Relaxed structures from a DFT study of the etch step (*N)2(*NH)Si(NH2) + HF(g) + NH3(g) → (*N)(*NH)SiF(NH2) + *NH + NH3(g) (HF breaking the Si-N back bond (to *N), with NH3 as the proton's relay) on β-Si3N4(0001) with 6.0 NH2 and 6.0 NH per nm²

They can include metastable forms and reference structures, such as a clean host or a free molecule. Learned potentials proposed many of the starting structures, and made any amorphous part.

A slab (FH49N70Si45), relaxed in r2SCAN+rVV10 with the first 60 atoms held:
165
Lattice="13.1581 0 0 -6.5791 11.3953 0 0 0 25" pbc="T T F"
H 10.907 0.976 6
H 6.859 1.361 6
H 1.971 1.461 6
H 4.328 4.775 6
H 0.28 5.159 6
H 8.55 5.26 6
H -2.251 8.573 6
H 6.859 8.958 6
H 1.971 9.058 6
H 4.546 1.866 6.36
H -0.657 2.727 6.36
H 9.269 3.005 6.359
H -2.033 5.664 6.36
H 5.922 6.525 6.36
H 2.689 6.803 6.359
H 4.546 9.463 6.36
H -0.657 10.323 6.36
H -3.89 10.602 6.359
N 8.772 0 7.197
Si 10.487 0.212 7.197
Si 7.731 1.379 7.197
Si 1.52 2.207 7.197
N -0.203 2.392 7.197
N 4.609 2.426 7.197
N 8.752 2.779 7.197
N 2.193 3.798 7.197
Si 3.908 4.011 7.197
Si 1.152 5.177 7.197
Si 8.099 6.006 7.197
N -1.97 6.225 7.197
N 6.376 6.191 7.197
N 2.173 6.577 7.197
N -4.386 7.597 7.197
Si -2.672 7.809 7.197
Si 7.731 8.975 7.197
Si 1.52 9.804 7.197
N -0.203 9.989 7.197
N 4.609 10.023 7.197
N -4.406 10.375 7.197
N 4.386 0 8.649
N 10.985 1.02 8.649
N 1.97 1.372 8.649
N 6.783 1.406 8.649
Si 5.059 1.591 8.649
Si -1.152 2.42 8.649
Si 9.251 3.586 8.649
N -2.193 3.799 8.649
N 4.406 4.818 8.649
N 0.203 5.205 8.649
N 8.549 5.171 8.649
Si -1.52 5.389 8.649
Si 5.427 6.218 8.649
Si 2.672 7.384 8.649
N 4.386 7.597 8.649
N -2.173 8.617 8.649
N 1.97 8.969 8.649
N 6.782 9.003 8.649
Si 5.059 9.188 8.649
Si -1.152 10.017 8.649
Si -3.908 11.183 8.649
N 8.773 0.002 10.129
Si 10.494 0.202 10.102
Si 7.739 1.391 10.101
Si 1.507 2.208 10.102
N -0.219 2.392 10.094
N 4.619 2.413 10.094
N 8.759 2.794 10.095
N 2.195 3.798 10.126
Si 3.915 3.999 10.103
Si 1.158 5.185 10.104
Si 8.084 6.006 10.102
N -1.961 6.211 10.096
N 6.359 6.192 10.096
N 2.181 6.589 10.095
N -4.386 7.596 10.131
Si -2.665 7.796 10.102
Si 7.739 8.986 10.101
Si 1.507 9.808 10.1
N -0.218 9.988 10.094
N 4.617 10.01 10.095
N -4.398 10.388 10.094
Si 2.664 7.403 11.55
N 10.99 1.004 11.556
N 1.953 1.375 11.555
N 6.796 1.416 11.556
Si 5.076 1.585 11.554
Si -1.164 2.412 11.556
Si 9.246 3.603 11.557
N -2.195 3.801 11.648
N 4.415 4.798 11.56
N 0.219 5.214 11.558
N 8.526 5.174 11.558
Si -1.499 5.387 11.559
Si 5.414 6.206 11.558
N -2.169 8.599 11.556
N 1.957 8.98 11.553
N 6.795 9.016 11.556
Si 5.075 9.185 11.556
Si -1.164 10.003 11.554
Si -3.912 11.199 11.554
N -2.192 11.394 11.648
N 4.384 7.598 11.654
N -0.161 2.424 12.935
N 4.565 2.449 12.935
N 8.753 2.724 12.938
N 6.42 6.234 12.945
N -2.006 6.255 12.941
N 2.149 6.532 12.927
N -0.158 10.014 12.936
N 4.564 10.051 12.938
N -4.402 10.323 12.937
Si 10.479 0.231 13.022
Si 7.725 1.361 13.018
Si 1.534 2.207 13.019
Si 3.889 4.016 13.022
Si 1.136 5.155 13.034
Si 8.119 6.008 13.021
Si -2.678 7.823 13.021
Si 7.728 8.962 13.016
Si 1.536 9.807 13.016
N 2.191 3.797 13.161
N -4.384 7.598 13.182
N 2.195 11.393 13.186
H 4.158 1.816 13.621
H 9.509 2.681 13.621
H -0.496 3.102 13.619
H -2.398 5.622 13.637
H 6.116 6.966 13.59
H 4.164 9.417 13.627
H -3.648 10.281 13.623
H -0.502 10.684 13.623
H 2.808 6.662 13.683
N 10.914 1.132 14.428
N 6.721 1.298 14.429
N 2.054 1.377 14.447
N 8.679 5.177 14.427
H 5.289 5.262 14.447
N -2.245 8.73 14.429
N 6.721 8.888 14.423
N 2.075 8.97 14.438
H 1.719 0.424 14.516
N 4.414 4.754 14.501
N 0.187 5.07 14.457
H 11.888 1.358 14.569
H 6.089 2.075 14.562
H 8.365 4.227 14.564
H 1.635 8.081 14.633
H -1.263 8.921 14.569
H 6.07 9.648 14.56
H -0.485 5.786 14.676
H 3.726 5.265 15.037
H 10.475 0.828 15.285
H 7.232 1.093 15.278
H 1.775 1.909 15.269
H 0.623 4.658 15.276
H 8.621 5.712 15.282
H -2.678 8.4 15.281
H 7.221 8.676 15.275
H 2.067 9.552 15.265
H 4.39 3.31 15.908
H 3.942 1.743 16.153
N 3.986 2.657 16.592
H 2.623 3.148 16.742
F 1.649 3.474 16.707
H 4.579 2.606 17.41

A slab (FH49N70Si45), relaxed in r2SCAN+rVV10 with the first 60 atoms held:
165
Lattice="13.1581 0 0 -6.5791 11.3953 0 0 0 25" pbc="T T F"
H 10.907 0.976 6
H 6.859 1.361 6
H 1.971 1.461 6
H 4.328 4.775 6
H 0.28 5.159 6
H 8.55 5.26 6
H -2.251 8.573 6
H 6.859 8.958 6
H 1.971 9.058 6
H 4.546 1.866 6.36
H -0.657 2.727 6.36
H 9.269 3.005 6.359
H -2.033 5.664 6.36
H 5.922 6.525 6.36
H 2.689 6.803 6.359
H 4.546 9.463 6.36
H -0.657 10.323 6.36
H -3.89 10.602 6.359
N 8.772 0 7.197
Si 10.487 0.212 7.197
Si 7.731 1.379 7.197
Si 1.52 2.207 7.197
N -0.203 2.392 7.197
N 4.609 2.426 7.197
N 8.752 2.779 7.197
N 2.193 3.798 7.197
Si 3.908 4.011 7.197
Si 1.152 5.177 7.197
Si 8.099 6.006 7.197
N -1.97 6.225 7.197
N 6.376 6.191 7.197
N 2.173 6.577 7.197
N -4.386 7.597 7.197
Si -2.672 7.809 7.197
Si 7.731 8.975 7.197
Si 1.52 9.804 7.197
N -0.203 9.989 7.197
N 4.609 10.023 7.197
N -4.406 10.375 7.197
N 4.386 0 8.649
N 10.985 1.02 8.649
N 1.97 1.372 8.649
N 6.783 1.406 8.649
Si 5.059 1.591 8.649
Si -1.152 2.42 8.649
Si 9.251 3.586 8.649
N -2.193 3.799 8.649
N 4.406 4.818 8.649
N 0.203 5.205 8.649
N 8.549 5.171 8.649
Si -1.52 5.389 8.649
Si 5.427 6.218 8.649
Si 2.672 7.384 8.649
N 4.386 7.597 8.649
N -2.173 8.617 8.649
N 1.97 8.969 8.649
N 6.782 9.003 8.649
Si 5.059 9.188 8.649
Si -1.152 10.017 8.649
Si -3.908 11.183 8.649
N 8.771 0.004 10.127
Si 10.492 0.203 10.103
Si 7.736 1.393 10.102
Si 1.508 2.207 10.102
N -0.219 2.391 10.098
N 4.62 2.414 10.096
N 8.758 2.793 10.095
N 2.193 3.797 10.123
Si 3.912 3.999 10.102
Si 1.157 5.184 10.103
Si 8.083 6.005 10.102
N -1.962 6.209 10.095
N 6.358 6.188 10.097
N 2.18 6.589 10.096
N -4.386 7.596 10.131
Si -2.664 7.795 10.101
Si 7.74 8.987 10.1
Si 1.508 9.81 10.099
N -0.218 9.988 10.094
N 4.618 10.012 10.095
N -4.397 10.388 10.092
Si 2.672 7.409 11.544
N 4.389 0.001 11.648
N 10.984 1.004 11.559
N 1.959 1.379 11.554
N 6.796 1.42 11.56
Si 5.074 1.591 11.561
Si -1.165 2.408 11.558
Si 9.244 3.601 11.556
N 4.399 4.802 11.558
N 0.217 5.206 11.556
N 8.528 5.173 11.556
Si -1.5 5.382 11.555
Si 5.411 6.202 11.558
N 4.389 7.601 11.649
N -2.165 8.597 11.555
N 1.967 8.987 11.553
N 6.797 9.017 11.554
Si 5.079 9.186 11.553
Si -1.163 10.005 11.554
Si -3.909 11.2 11.552
N 10.962 3.797 11.651
N -0.154 2.4 12.933
N 4.563 2.455 12.945
N 8.751 2.726 12.94
N -2.026 6.245 12.936
N 6.421 6.221 12.937
N 2.148 6.542 12.915
N -0.155 10.013 12.935
N 4.573 10.054 12.938
N -4.389 10.307 12.927
Si 10.487 0.23 13.029
Si 7.723 1.362 13.023
Si 1.542 2.202 13.026
Si 3.883 4.018 13.028
Si 1.141 5.17 13.034
Si 8.114 6.005 13.019
Si -2.684 7.822 13.016
Si 7.726 8.957 13.015
Si 1.539 9.813 13.013
N 8.78 0.002 13.187
N 2.177 3.804 13.17
N 8.771 7.593 13.184
H 4.142 1.83 13.634
H 9.507 2.693 13.622
H -2.46 5.615 13.61
H 6.084 6.89 13.628
H 4.219 9.417 13.646
H -3.627 10.252 13.602
H -0.492 10.693 13.617
H -0.594 2.834 13.735
H 2.605 6.868 13.753
H 1.843 0.371 14.418
N 2.107 1.348 14.411
N 6.724 1.281 14.428
N 8.675 5.173 14.426
H -0.502 5.983 14.445
N -2.244 8.724 14.422
N 6.73 8.901 14.432
N 10.916 1.112 14.451
N 4.426 4.717 14.523
H 5.434 4.839 14.526
N 0.278 5.339 14.518
N 2.045 8.967 14.451
H 6.033 2.003 14.573
H 8.365 4.222 14.567
H -1.269 8.95 14.555
H 6.112 9.687 14.58
H 11.881 1.24 14.72
H 4.036 5.627 14.742
H 1.472 8.177 14.721
H -0.03 4.498 14.995
H 2.141 9.59 15.243
H 10.35 0.912 15.262
H 7.202 1.045 15.286
H 1.786 1.782 15.269
H 8.625 5.709 15.281
H -2.674 8.412 15.281
H 7.251 8.696 15.274
H 2.969 4.029 16.036
F 0.183 2.813 16.221
H 1.746 5.089 16.229
H 1.048 3.362 16.452
N 2.148 4.234 16.613
H 2.454 4.401 17.563

A slab (FH49N70Si45), relaxed in r2SCAN+rVV10 with the first 60 atoms held:
165
Lattice="13.1581 0 0 -6.5791 11.3953 0 0 0 25" pbc="T T F"
H 10.907 0.976 6
H 6.859 1.361 6
H 1.971 1.461 6
H 4.328 4.775 6
H 0.28 5.159 6
H 8.55 5.26 6
H -2.251 8.573 6
H 6.859 8.958 6
H 1.971 9.058 6
H 4.546 1.866 6.36
H -0.657 2.727 6.36
H 9.269 3.005 6.359
H -2.033 5.664 6.36
H 5.922 6.525 6.36
H 2.689 6.803 6.359
H 4.546 9.463 6.36
H -0.657 10.323 6.36
H -3.89 10.602 6.359
N 8.772 0 7.197
Si 10.487 0.212 7.197
Si 7.731 1.379 7.197
Si 1.52 2.207 7.197
N -0.203 2.392 7.197
N 4.609 2.426 7.197
N 8.752 2.779 7.197
N 2.193 3.798 7.197
Si 3.908 4.011 7.197
Si 1.152 5.177 7.197
Si 8.099 6.006 7.197
N -1.97 6.225 7.197
N 6.376 6.191 7.197
N 2.173 6.577 7.197
N -4.386 7.597 7.197
Si -2.672 7.809 7.197
Si 7.731 8.975 7.197
Si 1.52 9.804 7.197
N -0.203 9.989 7.197
N 4.609 10.023 7.197
N -4.406 10.375 7.197
N 4.386 0 8.649
N 10.985 1.02 8.649
N 1.97 1.372 8.649
N 6.783 1.406 8.649
Si 5.059 1.591 8.649
Si -1.152 2.42 8.649
Si 9.251 3.586 8.649
N -2.193 3.799 8.649
N 4.406 4.818 8.649
N 0.203 5.205 8.649
N 8.549 5.171 8.649
Si -1.52 5.389 8.649
Si 5.427 6.218 8.649
Si 2.672 7.384 8.649
N 4.386 7.597 8.649
N -2.173 8.617 8.649
N 1.97 8.969 8.649
N 6.782 9.003 8.649
Si 5.059 9.188 8.649
Si -1.152 10.017 8.649
Si -3.908 11.183 8.649
N 8.775 0 10.131
Si 10.497 0.2 10.105
Si 7.739 1.388 10.101
Si 1.504 2.208 10.1
N -0.222 2.392 10.096
N 4.62 2.414 10.094
N 8.76 2.792 10.095
N 2.191 3.798 10.123
Si 3.91 3.997 10.099
Si 1.159 5.188 10.103
Si 8.087 6.011 10.099
N -1.964 6.211 10.095
N 6.361 6.192 10.095
N 2.181 6.592 10.096
N -4.387 7.6 10.13
Si -2.666 7.798 10.102
Si 7.736 8.989 10.106
Si 1.507 9.805 10.102
N -0.218 9.988 10.095
N 4.62 10.008 10.097
N -4.398 10.387 10.091
N 1.952 1.373 11.547
Si 9.246 3.608 11.549
Si 5.409 6.203 11.549
Si -3.907 11.2 11.547
N 4.39 0.002 11.645
N 10.994 0.999 11.564
N 6.797 1.416 11.555
Si 5.077 1.59 11.557
Si -1.161 2.408 11.56
N 4.403 4.804 11.551
N 0.217 5.217 11.556
N 8.537 5.183 11.554
Si -1.5 5.389 11.558
Si 2.661 7.399 11.561
N -2.17 8.599 11.556
N 1.954 8.976 11.557
N 6.798 9.017 11.567
Si 5.078 9.182 11.56
Si -1.164 10.004 11.555
N -2.194 3.8 11.657
N 4.384 7.595 11.658
N -0.156 2.428 12.947
N 4.573 2.457 12.94
N 8.729 2.736 12.927
N 6.421 6.194 12.93
N -2.011 6.259 12.937
N 2.156 6.531 12.945
N -0.16 10.008 12.939
N 4.556 10.043 12.944
N -4.393 10.318 12.922
Si 10.471 0.221 13.029
Si 7.716 1.36 13.022
Si 1.548 2.202 13.016
Si 3.892 4.024 13.015
Si 1.14 5.157 13.029
Si 8.119 6.009 13.018
Si -2.681 7.828 13.024
Si 7.734 8.967 13.037
Si 1.534 9.804 13.021
N 8.767 0.002 13.184
N 2.191 3.797 13.157
N 8.771 7.594 13.19
H 4.133 1.831 13.617
H -0.441 3.182 13.576
H -2.377 5.624 13.642
H 2.901 6.503 13.639
H 4.094 9.415 13.604
H -3.65 10.295 13.618
H -0.511 10.67 13.629
H 9.406 2.847 13.67
H 5.999 6.747 13.666
N 6.734 1.297 14.435
N 2.143 1.372 14.402
H 11.798 1.592 14.393
N 4.323 4.917 14.438
N 0.154 5.047 14.432
N 8.645 5.175 14.443
N -2.249 8.727 14.432
N 2.107 8.983 14.43
H 1.845 0.411 14.493
N 10.981 0.998 14.492
N 6.845 9.061 14.514
H 5.969 9.566 14.489
H 6.033 2.005 14.591
H 8.217 4.284 14.647
H 5.308 4.995 14.647
H 1.776 8.044 14.599
H -1.272 8.907 14.606
H -0.497 5.777 14.668
H 10.268 1.453 15.042
H 6.792 8.249 15.108
H 0.51 4.552 15.24
H 7.177 0.99 15.288
H 1.964 1.888 15.257
H 3.808 4.615 15.256
H 8.695 5.753 15.27
H -2.743 8.47 15.274
H 2.095 9.539 15.273
H 12.185 0.341 16.048
H -6.095 11.063 16.331
N -0.169 0.362 16.685
H 0.364 1.75 16.702
F 0.719 2.706 16.68
H 12.681 0.051 17.598

A slab (FH49N70Si45), relaxed in r2SCAN+rVV10 with the first 60 atoms held:
165
Lattice="13.1581 0 0 -6.5791 11.3953 0 0 0 25" pbc="T T F"
H 10.907 0.976 6
H 6.859 1.361 6
H 1.971 1.461 6
H 4.328 4.775 6
H 0.28 5.159 6
H 8.55 5.26 6
H -2.251 8.573 6
H 6.859 8.958 6
H 1.971 9.058 6
H 4.546 1.866 6.36
H -0.657 2.727 6.36
H 9.269 3.005 6.359
H -2.033 5.664 6.36
H 5.922 6.525 6.36
H 2.689 6.803 6.359
H 4.546 9.463 6.36
H -0.657 10.323 6.36
H -3.89 10.602 6.359
N 8.772 0 7.197
Si 10.487 0.212 7.197
Si 7.731 1.379 7.197
Si 1.52 2.207 7.197
N -0.203 2.392 7.197
N 4.609 2.426 7.197
N 8.752 2.779 7.197
N 2.193 3.798 7.197
Si 3.908 4.011 7.197
Si 1.152 5.177 7.197
Si 8.099 6.006 7.197
N -1.97 6.225 7.197
N 6.376 6.191 7.197
N 2.173 6.577 7.197
N -4.386 7.597 7.197
Si -2.672 7.809 7.197
Si 7.731 8.975 7.197
Si 1.52 9.804 7.197
N -0.203 9.989 7.197
N 4.609 10.023 7.197
N -4.406 10.375 7.197
N 4.386 0 8.649
N 10.985 1.02 8.649
N 1.97 1.372 8.649
N 6.783 1.406 8.649
Si 5.059 1.591 8.649
Si -1.152 2.42 8.649
Si 9.251 3.586 8.649
N -2.193 3.799 8.649
N 4.406 4.818 8.649
N 0.203 5.205 8.649
N 8.549 5.171 8.649
Si -1.52 5.389 8.649
Si 5.427 6.218 8.649
Si 2.672 7.384 8.649
N 4.386 7.597 8.649
N -2.173 8.617 8.649
N 1.97 8.969 8.649
N 6.782 9.003 8.649
Si 5.059 9.188 8.649
Si -1.152 10.017 8.649
Si -3.908 11.183 8.649
Si 10.493 0.2 10.101
Si 7.739 1.387 10.102
Si 1.507 2.208 10.102
N -0.219 2.391 10.094
N 4.617 2.413 10.099
N 8.758 2.791 10.095
N 2.193 3.799 10.127
Si 3.913 4.001 10.102
Si 1.159 5.189 10.101
Si 8.085 6.007 10.101
N -1.961 6.211 10.096
N 6.361 6.191 10.093
N 2.18 6.591 10.095
N -4.385 7.598 10.131
Si -2.664 7.796 10.102
Si 7.739 8.989 10.101
Si 1.507 9.803 10.102
N -0.218 9.987 10.094
N 4.619 10.011 10.094
N -4.397 10.39 10.095
N 2.194 11.393 10.129
N 10.985 1.004 11.555
N 1.954 1.379 11.556
N 6.799 1.408 11.557
Si 5.08 1.583 11.556
Si -1.165 2.408 11.554
Si 9.245 3.602 11.555
N 10.964 3.798 11.648
N 4.405 4.808 11.554
N 0.218 5.215 11.557
N 8.532 5.176 11.555
Si -1.502 5.383 11.557
Si 5.415 6.209 11.552
Si 2.669 7.398 11.558
N 4.387 7.6 11.647
N -2.165 8.596 11.557
N 1.952 8.971 11.557
N 6.796 9.019 11.556
Si 5.076 9.186 11.556
Si -1.162 10.002 11.555
Si -3.911 11.202 11.556
N -2.19 11.392 11.65
N -0.16 2.413 12.933
N 4.583 2.466 12.93
N 8.746 2.73 12.938
N -2.013 6.248 12.942
N 6.424 6.232 12.931
N 2.181 6.518 12.94
N -0.157 10.012 12.939
N 4.563 10.052 12.938
N -4.396 10.315 12.935
Si 10.474 0.229 13.019
Si 7.722 1.366 13.025
Si 1.531 2.214 13.024
Si 3.907 4.032 13.026
Si 1.152 5.154 13.017
Si 8.117 6.007 13.018
Si -2.678 7.82 13.019
Si 7.727 8.957 13.016
Si 1.539 9.805 13.018
N 8.77 0 13.183
N 2.203 3.793 13.176
N -4.382 7.595 13.184
H 9.497 2.696 13.627
H -0.509 3.067 13.632
H -2.431 5.615 13.623
H 2.934 6.468 13.627
H 6.09 6.919 13.608
H 4.145 9.419 13.618
H -3.638 10.259 13.615
H -0.507 10.681 13.622
H 4.525 1.89 13.759
H 1.571 0.398 14.441
N 10.912 1.13 14.428
N 4.362 4.922 14.434
N 0.152 5.087 14.43
N 8.671 5.176 14.429
N -2.239 8.725 14.428
N 6.725 8.892 14.423
N 2.102 8.973 14.424
N 6.745 1.294 14.451
N 1.849 1.373 14.508
H 5.342 5.176 14.457
H 11.892 1.323 14.584
H 8.346 4.229 14.564
H -0.51 5.841 14.555
H 1.803 8.018 14.557
H -1.257 8.919 14.565
H 6.049 9.631 14.552
H 2.809 1.389 14.836
H 6.198 2.088 14.752
H 7.211 0.883 15.247
H 10.453 0.83 15.277
H 4.136 4.405 15.276
H 0.681 4.92 15.274
H 8.591 5.714 15.28
H -2.673 8.399 15.28
H 7.213 8.677 15.281
H 2.057 9.503 15.282
H 1.523 2.437 16.21
F 4.288 2.41 16.262
H 3.377 2.611 16.672
N 1.968 2.821 17.056
H 1.67 3.777 17.199
H 1.661 2.279 17.854

A slab (FH46N69Si45), relaxed in r2SCAN+rVV10 with the first 60 atoms held:
161
Lattice="13.1581 0 0 -6.5791 11.3953 0 0 0 25" pbc="T T F"
H 10.907 0.976 6
H 6.859 1.361 6
H 1.971 1.461 6
H 4.328 4.775 6
H 0.28 5.159 6
H 8.55 5.26 6
H -2.251 8.573 6
H 6.859 8.958 6
H 1.971 9.058 6
H 4.546 1.866 6.36
H -0.657 2.727 6.36
H 9.269 3.005 6.359
H -2.033 5.664 6.36
H 5.922 6.525 6.36
H 2.689 6.803 6.359
H 4.546 9.463 6.36
H -0.657 10.323 6.36
H -3.89 10.602 6.359
N 8.772 0 7.197
Si 10.487 0.212 7.197
Si 7.731 1.379 7.197
Si 1.52 2.207 7.197
N -0.203 2.392 7.197
N 4.609 2.426 7.197
N 8.752 2.779 7.197
N 2.193 3.798 7.197
Si 3.908 4.011 7.197
Si 1.152 5.177 7.197
Si 8.099 6.006 7.197
N -1.97 6.225 7.197
N 6.376 6.191 7.197
N 2.173 6.577 7.197
N -4.386 7.597 7.197
Si -2.672 7.809 7.197
Si 7.731 8.975 7.197
Si 1.52 9.804 7.197
N -0.203 9.989 7.197
N 4.609 10.023 7.197
N -4.406 10.375 7.197
N 4.386 0 8.649
N 10.985 1.02 8.649
N 1.97 1.372 8.649
N 6.783 1.406 8.649
Si 5.059 1.591 8.649
Si -1.152 2.42 8.649
Si 9.251 3.586 8.649
N -2.193 3.799 8.649
N 4.406 4.818 8.649
N 0.203 5.205 8.649
N 8.549 5.171 8.649
Si -1.52 5.389 8.649
Si 5.427 6.218 8.649
Si 2.672 7.384 8.649
N 4.386 7.597 8.649
N -2.173 8.617 8.649
N 1.97 8.969 8.649
N 6.782 9.003 8.649
Si 5.059 9.188 8.649
Si -1.152 10.017 8.649
Si -3.908 11.183 8.649
N 8.777 0.016 10.121
Si 10.499 0.212 10.103
Si 7.735 1.397 10.097
N -0.228 2.403 10.094
N 4.597 2.412 10.087
N 8.76 2.792 10.089
Si 3.903 4.003 10.114
Si 1.16 5.18 10.12
Si 8.087 6.003 10.097
N -1.96 6.212 10.091
N 6.365 6.204 10.084
N 2.191 6.586 10.095
N 8.774 7.588 10.136
Si -2.663 7.795 10.099
Si 7.739 8.971 10.096
Si 1.512 9.824 10.089
N -0.211 9.995 10.088
N 4.628 10.023 10.098
N -4.355 10.33 10.064
Si 1.486 2.172 10.156
N 2.185 3.769 10.19
N 6.776 1.435 11.54
Si 5.058 1.597 11.545
Si -1.173 2.453 11.547
Si 9.242 3.604 11.545
N 8.536 5.169 11.54
Si 5.423 6.231 11.54
Si 2.674 7.438 11.538
N 1.967 9.01 11.537
Si -1.151 9.999 11.547
Si -3.875 11.106 11.528
N 10.994 1.025 11.559
N 1.801 1.185 11.589
N -2.204 3.819 11.64
N 4.412 4.832 11.552
N 0.227 5.257 11.577
Si -1.492 5.395 11.554
N 4.396 7.626 11.649
N -2.146 8.587 11.551
N 6.809 9.043 11.568
Si 5.084 9.211 11.567
N -2.182 11.393 11.632
N -0.111 2.541 12.877
N 4.524 2.475 12.902
N 8.731 2.737 12.924
N -2.009 6.237 12.939
N 6.452 6.225 12.891
N 2.141 6.654 12.943
N -0.167 10 12.939
N -4.301 10.217 12.918
Si 10.416 0.274 13.013
Si 7.688 1.385 13.004
Si 8.13 5.983 13.006
Si -2.655 7.81 13.017
Si 7.757 8.9 13.018
Si 1.528 9.814 13.006
N 4.558 10.098 12.952
N 8.726 0.019 13.145
Si 3.983 4.093 13.059
Si 1.133 5.276 13.069
Si 1.064 1.353 13.151
N -4.35 7.555 13.178
N 2.309 4.097 13.399
H 4.098 1.855 13.579
H 9.484 2.693 13.611
H -2.44 5.6 13.607
H 2.903 6.598 13.615
H 6.073 6.807 13.632
H 4.117 9.466 13.623
H -3.546 10.172 13.601
H -0.509 10.676 13.621
H -0.522 3.007 13.679
H 6.12 11.07 13.785
H 2.049 3.383 14.054
N 0.262 0.259 14.197
F 2.252 1.61 14.244
N 10.771 1.208 14.427
N 6.686 1.314 14.409
N 8.658 5.152 14.425
N -2.212 8.696 14.436
N 6.779 8.739 14.434
N 2.113 9.039 14.44
H 6.016 2.056 14.549
N 4.614 4.895 14.457
N 0.12 5.202 14.467
H 8.353 4.203 14.58
H 5.607 4.944 14.627
H -0.611 5.89 14.559
H 1.793 8.101 14.625
H -1.23 8.887 14.575
H 6.022 9.344 14.699
H -5.681 11.044 14.685
H 11.733 1.202 14.755
H 10.146 0.988 15.192
H 7.233 8.329 15.235
H 7.165 1.079 15.268
H 4.093 4.714 15.303
H 0.628 5.083 15.332
H 8.66 5.696 15.275
H -2.649 8.366 15.286
H 2.058 9.62 15.265
